Relaxed structures: AlAs0.5625Sb0.4375/In0.1875Al0.8125As0.6875Sb0.3125 on InP(001)

Each layer is strained to the substrate's lattice, and an alloy is one quasirandom cell.

A superlattice of the two layers (Al44As33In4Sb15), relaxed in r2SCAN:
96
Lattice="8.3226 0 0 0 8.3226 0 0 0 35.3174" pbc="T T T"
Al 0.092 0.034 0.658
Al 4.071 0.015 0.674
Al 0.026 4.138 0.793
Al 4.145 4.154 0.832
As 2.07 0.028 2.136
Sb 6.254 0.019 2.178
As 2.068 4.142 2.197
As 6.265 4.136 2.203
Al 2.008 6.252 3.51
Al 2.074 2.081 3.589
Al 6.248 2.171 3.724
Al 6.349 6.143 3.651
As 0.053 2.093 5.045
As 4.106 2.098 5.048
As 0.07 6.232 5.047
Sb 4.124 6.237 5.096
Al 0.099 0.008 6.432
Al 0.115 4.156 6.448
Al 4.053 0.133 6.554
Al 4.037 4.039 6.571
As 2.034 0.041 7.993
Sb 6.278 0.047 7.997
As 2.034 4.122 8.001
Sb 6.276 4.12 8.005
Al 2.066 6.232 9.338
Al 1.974 2.093 9.457
Al 6.239 6.251 9.547
Al 6.379 2.075 9.671
Sb 4.114 2.08 11.049
As 0.08 2.098 11.069
Sb 0.058 6.234 11.063
Sb 4.089 6.233 11.055
Al 0.126 0.117 12.541
Al 0.026 4.053 12.598
Al 4.019 0.001 12.661
Al 4.143 4.15 12.681
As 2.061 4.126 14.034
As 6.264 4.113 14.021
As 2.027 0.037 14.126
Sb 6.276 0.026 14.064
Al 1.978 6.195 15.407
Al 2.079 2.134 15.52
Al 6.356 6.11 15.484
Al 6.228 2.19 15.598
As 0.022 2.221 16.91
As 0.034 6.09 16.92
Sb 4.138 6.214 16.943
As 4.123 2.13 16.97
In 0.07 0.003 18.335
Al 4.062 0.107 18.402
Al 0.03 4.142 18.467
Al 4.136 4.075 18.507
As 2.154 0.022 19.945
As 2.087 4.136 19.912
As 6.238 4.127 19.868
Sb 6.164 0.029 19.966
Al 2.103 2.085 21.343
Al 2.116 6.235 21.282
Al 6.227 2.208 21.442
Al 6.215 6.112 21.351
As 0.018 6.151 22.632
As 0.035 2.171 22.718
As 4.15 6.233 22.744
As 4.131 2.082 22.832
Al 0.09 4.19 24.122
Al 4.065 4.2 24.152
Al 4.167 8.272 24.225
In 8.304 8.295 24.193
As 2.07 4.291 25.566
Sb 6.243 4.178 25.664
As 2.162 8.203 25.675
As 6.153 8.278 25.753
In 2.122 2.127 27.057
Al 2.02 6.201 27.139
Al 6.197 1.984 27.156
Al 6.31 6.305 27.263
Sb 8.267 2.165 28.738
As 0.04 6.146 28.652
Sb 4.123 6.229 28.771
Sb 4.21 2.091 28.875
Al 8.314 4.278 30.319
In 0.11 8.213 30.283
Al 4.03 8.291 30.404
Al 4.181 4.198 30.456
As 2.056 4.195 31.766
As 6.276 4.217 31.824
Sb 6.183 8.295 31.903
As 2.14 8.304 31.953
Al 2.083 2.146 33.213
Al 6.252 2.209 33.299
Al 2.091 6.187 33.272
Al 6.244 6.136 33.389
As 0.035 2.135 34.634
As 4.138 2.15 34.655
As 0.041 6.2 34.701
As 4.13 6.183 34.715
